Relaxed structures from a DFT study of Li on Ga's site next to interstitial H in GaN (P63mc)

They can include metastable forms and reference structures, such as a clean host or a free molecule. Learned potentials proposed many of the starting structures, and made any amorphous part.

A periodic cell (Ga77HLiN78, net moment 1 μB), relaxed in HSE06:
157
Lattice="11.1438 -2.7574 5.1846 -1.592 -8.2721 10.3692 6.3679 -5.5148 -10.3692" pbc="T T T"
N 7.963 -6.438 -8.412
Ga 6.378 -7.354 -7.772
N 9.552 -7.355 -5.824
N 12.728 -7.352 -5.826
N 6.369 -7.348 -5.823
N 4.773 -4.598 -5.81
Ga 6.375 -9.188 -5.189
Ga 4.777 -6.438 -5.174
Ga 7.961 -6.438 -5.174
Ga 11.132 -6.428 -5.185
N 6.382 -9.182 -3.246
N 9.554 -9.191 -3.231
N 12.738 -9.189 -3.232
N 15.923 -9.192 -3.228
N 4.777 -6.438 -3.225
N 7.963 -6.433 -3.225
N 11.144 -6.434 -3.233
N 3.186 -3.682 -3.226
N 6.368 -3.678 -3.226
Ga 4.775 -10.05 -2.587
Ga 7.959 -10.112 -2.589
Ga 11.143 -10.11 -2.591
Ga 14.324 -10.114 -2.59
Ga 6.373 -7.354 -2.581
Ga 9.552 -7.356 -2.589
Ga 12.729 -7.353 -2.588
Ga 15.887 -7.371 -2.565
Ga 4.777 -4.6 -2.587
Ga 7.961 -4.596 -2.592
Li 4.827 -11.92 -0.799
N 6.425 -12.921 -0.676
N 4.759 -10.037 -0.675
N 7.957 -10.114 -0.638
N 11.145 -10.106 -0.638
N 14.33 -10.105 -0.642
N 9.556 -7.355 -0.636
N 12.739 -7.351 -0.638
N 3.17 -7.336 -0.634
N 6.379 -7.349 -0.632
N 4.782 -4.602 -0.635
N 7.962 -4.596 -0.639
N 11.148 -4.601 -0.644
N 3.193 -1.859 -0.633
Ga 7.926 -11.966 -0.014
Ga 11.143 -11.945 0
Ga 14.326 -11.944 -0.007
Ga 3.209 -9.194 -0.01
Ga 6.337 -9.216 -0.014
Ga 9.542 -9.198 -0.002
Ga 12.735 -9.19 0.001
Ga 4.779 -6.443 -0.005
Ga 7.961 -6.438 -0.001
Ga 11.144 -6.438 0.001
Ga 14.326 -6.432 0.01
Ga 3.19 -3.684 0
Ga 6.369 -3.678 -0.003
Ga 9.556 -3.686 -0.019
Ga 1.603 -0.898 -0.01
H 4.846 -11.907 1.106
N 14.314 -11.935 1.936
N 9.553 -3.693 1.938
N 9.55 -14.705 1.953
N 7.959 -11.95 1.955
N 11.144 -11.945 1.955
N 3.183 -9.187 1.956
N 6.366 -9.192 1.955
N 9.548 -9.193 1.954
N 12.733 -9.188 1.953
N 1.588 -6.432 1.957
N 4.778 -6.435 1.954
N 7.963 -6.435 1.955
N 11.143 -6.437 1.954
N 3.187 -3.682 1.955
N 6.371 -3.676 1.955
N 4.779 -11.947 2.115
Ga 6.41 -12.892 2.623
Ga 9.553 -12.864 2.587
Ga 12.737 -12.858 2.589
Ga 4.775 -10.062 2.624
Ga 7.956 -10.113 2.589
Ga 11.141 -10.107 2.591
Ga 14.322 -10.105 2.6
Ga 6.371 -7.355 2.587
Ga 9.553 -7.356 2.591
Ga 12.736 -7.353 2.595
Ga 3.183 -7.348 2.587
Ga 1.594 -4.595 2.59
Ga 4.778 -4.599 2.59
Ga 7.958 -4.601 2.586
Ga 11.152 -4.6 2.59
Ga 3.186 -1.845 2.588
Ga 6.361 -1.837 2.584
N 14.131 -15.737 4.457
N 9.552 -12.864 4.547
N 12.731 -12.855 4.545
N 1.598 -10.111 4.547
N 7.959 -10.109 4.549
N 11.14 -10.104 4.546
N 3.188 -7.352 4.542
N 6.369 -7.354 4.546
N 9.553 -7.353 4.547
N 12.735 -7.352 4.548
N 1.596 -4.593 4.541
N 4.779 -4.595 4.545
N 7.956 -4.602 4.544
N 11.15 -4.603 4.545
N 6.375 -12.871 4.568
N 4.776 -10.103 4.569
Ga 12.691 -14.663 5.204
Ga 4.777 -11.948 5.193
Ga 7.964 -11.944 5.194
Ga 11.142 -11.937 5.184
Ga 3.181 -9.185 5.196
Ga 6.372 -9.19 5.194
Ga 9.55 -9.191 5.185
Ga 12.733 -9.188 5.186
Ga 1.599 -6.43 5.179
Ga 4.777 -6.434 5.183
Ga 7.96 -6.446 5.185
Ga 11.15 -6.439 5.185
Ga 3.186 -3.678 5.186
Ga 6.366 -3.677 5.185
Ga 9.565 -3.733 5.203
N 12.735 -14.702 7.143
N 7.963 -11.944 7.147
N 11.145 -11.946 7.14
N 3.182 -9.189 7.146
N 6.371 -9.191 7.148
N 9.552 -9.19 7.141
N 1.608 -6.429 7.122
N 4.78 -6.432 7.136
N 7.964 -6.434 7.139
N 11.143 -6.432 7.14
Ga 9.555 -12.868 7.774
Ga 12.741 -12.857 7.781
Ga 1.595 -10.117 7.787
Ga 4.774 -10.11 7.777
Ga 7.965 -10.106 7.786
Ga 11.143 -10.107 7.781
Ga 0.053 -7.385 7.782
Ga 9.555 -7.354 7.781
Ga 3.189 -7.349 7.786
Ga 6.368 -7.35 7.775
N 4.776 -10.112 9.73
N 7.968 -10.106 9.746
N 11.145 -10.109 9.738
N 9.556 -7.352 9.737
N 3.197 -7.349 9.735
N 6.37 -7.347 9.725
Ga 6.36 -9.183 10.35
Ga 11.146 -11.954 10.363
Ga 3.178 -9.188 10.363
Ga 9.563 -9.185 10.389
N 11.148 -11.97 12.306
N 6.354 -9.182 12.307
N 9.562 -9.186 12.368
Ga 7.943 -10.119 12.86

A periodic cell (Ga77HLiN78, charge +1, net moment 2 μB), relaxed in HSE06:
157
Lattice="11.1438 -2.7574 5.1846 -1.592 -8.2721 10.3692 6.3679 -5.5148 -10.3692" pbc="T T T"
N 7.956 -6.436 -8.407
Ga 6.366 -7.358 -7.761
N 9.549 -7.351 -5.822
N 12.722 -7.354 -5.828
N 6.367 -7.349 -5.818
N 4.775 -4.598 -5.813
Ga 6.374 -9.187 -5.187
Ga 9.554 -9.19 -5.183
Ga 4.774 -6.437 -5.173
Ga 7.958 -6.435 -5.174
Ga 11.13 -6.427 -5.182
N 6.381 -9.183 -3.242
N 9.554 -9.189 -3.231
N 12.737 -9.189 -3.232
N 15.921 -9.193 -3.224
N 4.776 -6.438 -3.224
N 7.962 -6.432 -3.227
N 11.143 -6.433 -3.232
N 3.185 -3.682 -3.226
N 6.367 -3.678 -3.227
Ga 7.963 -10.101 -2.592
Ga 11.144 -10.107 -2.591
Ga 14.319 -10.114 -2.587
Ga 4.776 -10.038 -2.584
Ga 9.552 -7.352 -2.59
Ga 12.728 -7.354 -2.588
Ga 15.886 -7.369 -2.567
Ga 6.372 -7.349 -2.583
Ga 4.777 -4.601 -2.589
Ga 7.959 -4.596 -2.592
Li 4.777 -11.975 -0.923
N 6.559 -12.982 -0.726
N 4.776 -10.091 -0.662
N 7.961 -10.105 -0.639
N 11.144 -10.106 -0.638
N 14.328 -10.106 -0.639
N 3.177 -7.353 -0.632
N 6.375 -7.356 -0.633
N 9.554 -7.35 -0.637
N 12.738 -7.351 -0.637
N 4.779 -4.6 -0.637
N 7.958 -4.598 -0.639
N 11.145 -4.601 -0.644
N 3.191 -1.847 -0.64
Ga 8.012 -11.912 0.02
Ga 11.156 -11.938 0.003
Ga 14.326 -11.942 -0.004
Ga 3.216 -9.212 -0.006
Ga 6.338 -9.214 -0.005
Ga 9.552 -9.183 0.001
Ga 12.736 -9.189 0.003
Ga 4.778 -6.445 -0.003
Ga 7.958 -6.439 0
Ga 11.144 -6.438 0
Ga 14.326 -6.435 0.007
Ga 3.189 -3.695 0.002
Ga 6.367 -3.68 -0.002
Ga 9.551 -3.691 -0.023
Ga 1.592 -0.984 0.03
H 4.774 -11.807 1.08
N 14.315 -11.939 1.942
N 9.549 -3.698 1.938
N 9.544 -14.702 1.954
N 7.96 -11.945 1.958
N 11.142 -11.945 1.955
N 3.187 -9.191 1.957
N 6.367 -9.192 1.959
N 9.549 -9.192 1.955
N 12.732 -9.189 1.955
N 1.588 -6.432 1.96
N 4.777 -6.434 1.953
N 7.961 -6.437 1.955
N 11.143 -6.436 1.956
N 3.185 -3.676 1.953
N 6.367 -3.675 1.954
N 4.775 -11.942 2.085
Ga 6.401 -12.883 2.618
Ga 9.559 -12.865 2.599
Ga 12.734 -12.858 2.593
Ga 4.777 -10.057 2.635
Ga 7.958 -10.101 2.601
Ga 11.142 -10.106 2.595
Ga 14.322 -10.104 2.602
Ga 3.184 -7.35 2.584
Ga 6.369 -7.352 2.589
Ga 9.551 -7.356 2.593
Ga 12.735 -7.356 2.595
Ga 1.593 -4.594 2.589
Ga 4.776 -4.599 2.59
Ga 7.95 -4.606 2.586
Ga 11.143 -4.606 2.587
Ga 3.188 -1.845 2.598
Ga 6.354 -1.84 2.586
N 14.139 -15.737 4.458
N 12.734 -12.862 4.547
N 1.598 -10.113 4.547
N 11.141 -10.106 4.549
N 3.19 -7.354 4.541
N 6.369 -7.353 4.547
N 9.551 -7.355 4.549
N 12.735 -7.354 4.55
N 1.596 -4.589 4.54
N 4.776 -4.594 4.544
N 7.952 -4.601 4.543
N 11.143 -4.602 4.546
N 6.371 -12.867 4.557
N 9.552 -12.863 4.551
N 4.777 -10.103 4.573
N 7.959 -10.109 4.553
Ga 12.685 -14.671 5.202
Ga 4.776 -11.948 5.195
Ga 7.962 -11.943 5.195
Ga 11.145 -11.938 5.188
Ga 3.181 -9.186 5.192
Ga 6.373 -9.188 5.198
Ga 9.552 -9.193 5.19
Ga 12.737 -9.197 5.188
Ga 11.143 -6.453 5.189
Ga 1.608 -6.424 5.16
Ga 4.778 -6.432 5.181
Ga 7.958 -6.447 5.188
Ga 6.361 -3.677 5.187
Ga 9.551 -3.738 5.213
N 12.734 -14.704 7.14
N 7.96 -11.945 7.148
N 11.146 -11.947 7.144
N 3.181 -9.189 7.145
N 9.552 -9.19 7.147
N 1.614 -6.423 7.119
N 4.781 -6.43 7.135
N 7.963 -6.433 7.141
N 11.142 -6.431 7.142
N 6.37 -9.19 7.151
Ga 0.044 -7.374 7.657
Ga 9.553 -12.869 7.772
Ga 12.741 -12.86 7.779
Ga 1.601 -10.122 7.774
Ga 4.775 -10.113 7.774
Ga 7.963 -10.108 7.784
Ga 11.143 -10.108 7.782
Ga 3.199 -7.351 7.773
Ga 9.552 -7.354 7.782
Ga 6.369 -7.349 7.774
N 4.771 -10.113 9.728
N 7.963 -10.107 9.75
N 11.143 -10.108 9.748
N 3.197 -7.354 9.729
N 9.553 -7.352 9.741
N 6.368 -7.347 9.725
Ga 11.146 -11.962 10.346
Ga 6.354 -9.183 10.346
Ga 3.187 -9.192 10.37
Ga 9.553 -9.182 10.374
N 11.147 -11.971 12.307
N 6.345 -9.18 12.304
N 9.552 -9.189 12.382
Ga 7.915 -10.131 12.844

A periodic cell (Ga77HLiN78, net moment 1 μB), relaxed in HSE06:
157
Lattice="11.1438 -2.7574 5.1846 -1.592 -8.2721 10.3692 6.3679 -5.5148 -10.3692" pbc="T T T"
N 7.955 -6.439 -8.415
Ga 6.356 -7.356 -7.777
N 9.548 -7.353 -5.826
N 12.724 -7.352 -5.825
N 6.366 -7.35 -5.827
N 4.77 -4.603 -5.806
Ga 6.372 -9.189 -5.195
Ga 4.772 -6.443 -5.177
Ga 7.958 -6.439 -5.181
Ga 11.145 -6.436 -5.189
N 6.384 -9.18 -3.253
N 9.554 -9.191 -3.235
N 12.735 -9.193 -3.237
N 15.915 -9.197 -3.234
N 4.775 -6.44 -3.227
N 7.962 -6.432 -3.232
N 11.141 -6.435 -3.236
N 3.182 -3.681 -3.229
N 6.366 -3.679 -3.231
Ga 4.779 -10.051 -2.591
Ga 7.96 -10.103 -2.599
Ga 11.146 -10.109 -2.598
Ga 14.324 -10.116 -2.602
Ga 6.373 -7.35 -2.587
Ga 9.553 -7.352 -2.596
Ga 12.733 -7.353 -2.603
Ga 15.877 -7.381 -2.566
Ga 4.776 -4.602 -2.594
Ga 7.96 -4.595 -2.595
Li 4.729 -11.919 -0.802
N 6.568 -12.984 -0.731
N 4.794 -10.036 -0.68
N 7.966 -10.101 -0.643
N 11.145 -10.109 -0.643
N 14.326 -10.11 -0.646
N 12.736 -7.354 -0.644
N 3.174 -7.346 -0.636
N 6.384 -7.338 -0.638
N 9.555 -7.349 -0.642
N 4.778 -4.598 -0.641
N 7.961 -4.591 -0.645
N 11.144 -4.599 -0.649
N 3.189 -1.849 -0.643
Ga 8.006 -11.907 0.019
Ga 11.156 -11.943 0
Ga 14.324 -11.946 -0.009
Ga 3.217 -9.215 -0.02
Ga 6.345 -9.195 -0.013
Ga 9.556 -9.182 -0.003
Ga 12.737 -9.191 -0.004
Ga 4.777 -6.444 -0.009
Ga 7.963 -6.428 -0.002
Ga 11.146 -6.435 -0.005
Ga 14.323 -6.437 0.002
Ga 3.185 -3.694 -0.003
Ga 6.369 -3.679 -0.002
Ga 9.552 -3.681 -0.011
Ga 1.58 -0.982 0.016
H 4.701 -11.913 1.102
N 14.315 -11.94 1.934
N 3.186 -9.193 1.949
N 4.776 -6.436 1.949
N 11.143 -6.438 1.95
N 3.184 -3.679 1.948
N 9.549 -3.697 1.932
N 9.545 -14.705 1.951
N 7.961 -11.946 1.957
N 11.143 -11.949 1.951
N 6.37 -9.191 1.954
N 9.551 -9.194 1.951
N 12.733 -9.191 1.95
N 1.587 -6.435 1.955
N 7.961 -6.437 1.951
N 6.368 -3.677 1.951
N 4.772 -11.951 2.11
Ga 6.4 -12.888 2.615
Ga 9.56 -12.87 2.595
Ga 12.74 -12.871 2.592
Ga 4.777 -10.065 2.618
Ga 7.958 -10.102 2.596
Ga 11.144 -10.111 2.591
Ga 14.322 -10.111 2.599
Ga 3.183 -7.354 2.579
Ga 6.37 -7.352 2.587
Ga 9.551 -7.355 2.589
Ga 12.732 -7.357 2.592
Ga 1.591 -4.596 2.584
Ga 4.778 -4.599 2.588
Ga 7.958 -4.602 2.595
Ga 11.136 -4.601 2.585
Ga 3.187 -1.846 2.593
Ga 6.364 -1.839 2.595
N 14.274 -15.678 4.505
N 9.553 -12.867 4.546
N 12.741 -12.872 4.543
N 1.597 -10.115 4.539
N 7.958 -10.113 4.548
N 11.142 -10.115 4.545
N 3.186 -7.356 4.537
N 6.365 -7.361 4.544
N 9.549 -7.362 4.544
N 12.73 -7.355 4.547
N 1.595 -4.592 4.535
N 4.775 -4.597 4.541
N 7.952 -4.618 4.545
N 11.136 -4.607 4.541
N 6.372 -12.87 4.555
N 4.775 -10.108 4.563
Ga 12.771 -14.726 5.165
Ga 4.773 -11.951 5.188
Ga 11.156 -11.956 5.181
Ga 7.965 -11.948 5.19
Ga 3.18 -9.19 5.184
Ga 6.37 -9.192 5.191
Ga 9.553 -9.198 5.184
Ga 12.734 -9.197 5.183
Ga 1.601 -6.428 5.16
Ga 4.778 -6.435 5.176
Ga 7.956 -6.442 5.181
Ga 11.134 -6.443 5.182
Ga 3.187 -3.677 5.18
Ga 6.372 -3.676 5.174
Ga 9.541 -3.656 5.169
N 12.735 -14.711 7.134
N 11.147 -11.95 7.138
N 7.961 -11.947 7.141
N 3.18 -9.191 7.139
N 6.368 -9.195 7.143
N 9.552 -9.194 7.139
N 1.606 -6.426 7.117
N 4.777 -6.434 7.132
N 7.96 -6.441 7.137
N 11.14 -6.435 7.137
Ga 0.018 -7.365 7.67
Ga 9.554 -12.871 7.768
Ga 12.742 -12.873 7.765
Ga 1.593 -10.118 7.771
Ga 4.774 -10.113 7.773
Ga 7.962 -10.11 7.78
Ga 11.141 -10.113 7.777
Ga 3.19 -7.352 7.769
Ga 6.367 -7.354 7.771
Ga 9.55 -7.358 7.777
N 4.771 -10.112 9.725
N 7.962 -10.107 9.735
N 11.14 -10.109 9.74
N 3.192 -7.354 9.726
N 6.366 -7.353 9.721
N 9.552 -7.355 9.734
Ga 11.144 -11.961 10.345
Ga 3.185 -9.194 10.369
Ga 6.362 -9.19 10.36
Ga 9.544 -9.187 10.384
N 11.144 -11.968 12.302
N 6.351 -9.187 12.303
N 9.543 -9.187 12.363
Ga 7.909 -10.143 12.962

A periodic cell (Ga77HLiN78, charge -1), relaxed in HSE06:
157
Lattice="11.1438 -2.7574 5.1846 -1.592 -8.2721 10.3692 6.3679 -5.5148 -10.3692" pbc="T T T"
N 7.959 -6.438 -8.417
Ga 6.366 -7.349 -7.786
N 9.544 -7.354 -5.827
N 6.365 -7.35 -5.829
N 12.714 -7.35 -5.824
N 4.768 -4.601 -5.805
Ga 6.371 -9.19 -5.192
Ga 4.773 -6.442 -5.178
Ga 7.957 -6.44 -5.18
Ga 11.138 -6.434 -5.191
N 6.381 -9.184 -3.251
N 9.554 -9.191 -3.235
N 12.735 -9.191 -3.236
N 15.916 -9.194 -3.234
N 4.776 -6.44 -3.226
N 7.96 -6.434 -3.229
N 11.138 -6.433 -3.235
N 3.183 -3.68 -3.228
N 6.366 -3.678 -3.23
Ga 4.777 -10.078 -2.583
Ga 7.958 -10.113 -2.594
Ga 11.145 -10.11 -2.597
Ga 14.327 -10.114 -2.603
Ga 6.37 -7.358 -2.584
Ga 9.551 -7.355 -2.593
Ga 12.732 -7.351 -2.602
Ga 15.877 -7.377 -2.569
Ga 4.775 -4.601 -2.59
Ga 7.96 -4.596 -2.594
N 6.446 -12.913 -0.68
Li 4.777 -11.95 -0.696
N 4.777 -10.023 -0.679
N 7.965 -10.109 -0.642
N 11.147 -10.108 -0.642
N 14.327 -10.109 -0.646
N 9.556 -7.352 -0.639
N 12.736 -7.352 -0.643
N 3.169 -7.339 -0.636
N 6.384 -7.341 -0.635
N 4.78 -4.602 -0.638
N 7.963 -4.592 -0.643
N 11.145 -4.598 -0.648
N 3.19 -1.858 -0.635
Ga 7.932 -11.964 -0.02
Ga 11.149 -11.948 -0.002
Ga 14.328 -11.948 -0.007
Ga 3.211 -9.211 -0.021
Ga 6.342 -9.212 -0.02
Ga 9.546 -9.196 -0.005
Ga 12.736 -9.191 -0.004
Ga 4.777 -6.446 -0.008
Ga 7.963 -6.431 -0.002
Ga 11.144 -6.434 -0.002
Ga 14.322 -6.432 0.006
Ga 3.185 -3.682 -0.004
Ga 6.368 -3.677 -0.002
Ga 1.59 -0.887 -0.021
H 4.772 -11.949 1.125
N 9.547 -14.706 1.95
N 14.317 -11.941 1.934
N 9.551 -3.69 1.935
N 7.962 -11.95 1.953
N 11.146 -11.946 1.952
N 3.182 -9.19 1.951
N 6.368 -9.191 1.953
N 9.551 -9.192 1.952
N 12.734 -9.189 1.951
N 1.586 -6.433 1.953
N 4.776 -6.437 1.951
N 7.962 -6.435 1.953
N 11.143 -6.436 1.951
N 3.185 -3.682 1.951
N 6.369 -3.677 1.953
N 4.774 -11.95 2.134
Ga 6.407 -12.892 2.615
Ga 9.555 -12.866 2.585
Ga 12.74 -12.87 2.591
Ga 4.775 -10.065 2.616
Ga 7.957 -10.113 2.585
Ga 11.143 -10.11 2.589
Ga 14.323 -10.114 2.599
Ga 3.18 -7.353 2.582
Ga 6.371 -7.354 2.585
Ga 9.552 -7.354 2.589
Ga 12.733 -7.353 2.594
Ga 1.591 -4.594 2.585
Ga 4.778 -4.598 2.588
Ga 7.964 -4.596 2.596
Ga 11.143 -4.592 2.591
Ga 3.182 -1.843 2.584
Ga 6.366 -1.835 2.594
N 14.251 -15.668 4.505
N 9.549 -12.866 4.544
N 12.732 -12.866 4.543
N 1.595 -10.112 4.541
N 7.957 -10.111 4.545
N 11.139 -10.111 4.544
N 3.184 -7.354 4.538
N 6.365 -7.359 4.544
N 9.551 -7.357 4.544
N 12.73 -7.352 4.547
N 1.594 -4.594 4.536
N 4.775 -4.598 4.543
N 7.953 -4.615 4.547
N 11.142 -4.598 4.543
N 6.373 -12.871 4.564
N 4.773 -10.105 4.564
Ga 12.763 -14.722 5.162
Ga 4.774 -11.951 5.187
Ga 11.151 -11.954 5.178
Ga 7.964 -11.947 5.188
Ga 3.177 -9.187 5.19
Ga 6.369 -9.191 5.189
Ga 9.551 -9.193 5.18
Ga 12.731 -9.19 5.181
Ga 1.594 -6.432 5.176
Ga 4.776 -6.435 5.179
Ga 7.959 -6.437 5.18
Ga 11.141 -6.424 5.179
Ga 3.185 -3.677 5.18
Ga 6.373 -3.673 5.173
Ga 9.553 -3.643 5.162
N 12.731 -14.707 7.136
N 7.961 -11.946 7.141
N 11.144 -11.949 7.135
N 3.18 -9.19 7.142
N 6.368 -9.193 7.142
N 9.551 -9.192 7.135
N 1.606 -6.428 7.118
N 4.778 -6.434 7.133
N 7.961 -6.44 7.136
N 11.141 -6.433 7.136
Ga 9.553 -12.869 7.772
Ga 12.738 -12.87 7.767
Ga 1.587 -10.112 7.785
Ga 4.772 -10.111 7.776
Ga 7.962 -10.108 7.782
Ga 11.141 -10.111 7.777
Ga 0.029 -7.37 7.786
Ga 6.367 -7.352 7.773
Ga 9.553 -7.355 7.777
Ga 3.183 -7.348 7.783
N 4.775 -10.113 9.726
N 7.965 -10.107 9.733
N 11.142 -10.109 9.73
N 6.373 -7.351 9.722
N 9.555 -7.356 9.73
N 3.206 -7.349 9.732
Ga 11.144 -11.951 10.362
Ga 7.962 -11.949 10.363
Ga 3.178 -9.188 10.361
Ga 6.365 -9.189 10.362
Ga 9.553 -9.19 10.395
N 11.145 -11.964 12.303
N 6.354 -9.186 12.303
N 9.552 -9.192 12.348
Ga 7.931 -10.126 12.971
